Relaxed structures: WSe2 on Mo0.25W0.75Te2

In the stack, the two sheets are strained by up to about 3% to share a cell.

The stack (Mo3Se26Te24W22), relaxed in r2SCAN+rVV10:
75
Lattice="12.095 0 0 -6.0475 10.4746 0 0 0 24.6529" pbc="T T F"
Te 2.013 0 6.98
Te 8.064 0 6.983
Te -1.006 1.743 6.98
Te 5.041 1.749 6.981
Te 2.016 3.491 6.983
Te 8.06 3.491 6.98
Te -1.006 5.24 6.98
Te 5.041 5.235 6.981
Te -4.032 6.983 6.984
Te 2.013 6.983 6.981
Te -1.007 8.726 6.981
Te 5.041 8.731 6.98
Mo 0 -0.001 8.796
W 6.042 0 8.798
W 3.027 1.74 8.798
W 9.073 1.751 8.797
W -0.003 3.492 8.797
Mo 6.047 3.492 8.799
W -3.021 5.234 8.798
W 3.027 5.242 8.798
Mo 0.001 6.984 8.798
W 6.042 6.983 8.799
W -3.021 8.731 8.798
W 3.025 8.725 8.798
Te 8.061 0.003 10.613
Te -1.006 1.745 10.61
Te 5.042 1.746 10.619
Te 2.019 3.489 10.612
Te 8.062 3.495 10.618
Te -1.003 5.242 10.617
Te 5.04 5.234 10.62
Te -4.033 6.982 10.616
Te 2.012 6.984 10.619
Te -1.006 8.725 10.62
Te 5.036 8.731 10.614
Te -4.035 10.47 10.613
Se 2.172 0.712 14.341
Se 11.009 1.511 14.344
Se 7.752 2.315 14.337
Se 4.496 3.127 14.334
Se 1.237 3.932 14.339
Se -2.019 4.734 14.337
Se 6.823 5.542 14.334
Se 3.568 6.347 14.334
Se 0.309 7.152 14.333
Se -2.945 7.961 14.334
Se 5.897 8.764 14.339
Se 2.639 9.567 14.337
Se -0.62 10.377 14.333
W 0.31 0.17 15.989
W 9.148 0.974 15.987
W 5.891 1.781 15.986
W 2.636 2.589 15.987
W -0.621 3.393 15.988
W 8.218 4.198 15.986
W 4.962 5.004 15.986
W 1.705 5.81 15.985
W -1.551 6.616 15.985
W 7.289 7.422 15.986
W 4.033 8.227 15.987
W 0.775 9.033 15.985
W -2.48 9.839 15.986
Se 2.171 0.707 17.636
Se 11.01 1.513 17.637
Se 7.753 2.318 17.635
Se 4.496 3.124 17.635
Se 1.24 3.93 17.636
Se -2.015 4.736 17.635
Se 6.822 5.542 17.634
Se 3.566 6.347 17.635
Se 0.31 7.153 17.635
Se -2.946 7.959 17.635
Se 5.892 8.765 17.636
Se 2.636 9.57 17.635
Se -0.62 10.376 17.635
